Relaxed crystal structures

TaNb2O6 (P42/mnm), relaxed in HSE06:
{"group": "P4_2/mnm", "cell": {"a": 4.923, "c": 8.797}, "sites": [["Ta", "2a", 0, 0, 0], ["Nb", "4e", 0, 0, 0.3524], ["O", "4f", 0.2783, 0.2783, 0], ["O", "8j", 0.2996, 0.2996, 0.337]]}

TaNb2O6 (P21/c), relaxed in HSE06:
{"group": "P2_1/c", "cell": {"a": 9.701, "b": 4.845, "c": 10.125, "beta": 118.37}, "sites": [["Nb", "4e", 0.9348, 0.0201, 0.8519], ["Nb", "4e", 0.5996, 0.0214, 0.1843], ["Ta", "4e", 0.2683, 0.0205, 0.5167], ["O", "4e", 0.892, 0.2259, 0.0043], ["O", "4e", 0.5611, 0.229, 0.345], ["O", "4e", 0.2234, 0.2249, 0.6678], ["O", "4e", 0.7323, 0.1986, 0.6646], ["O", "4e", 0.397, 0.202, -0.0035], ["O", "4e", 0.067, 0.1999, 0.3332]]}
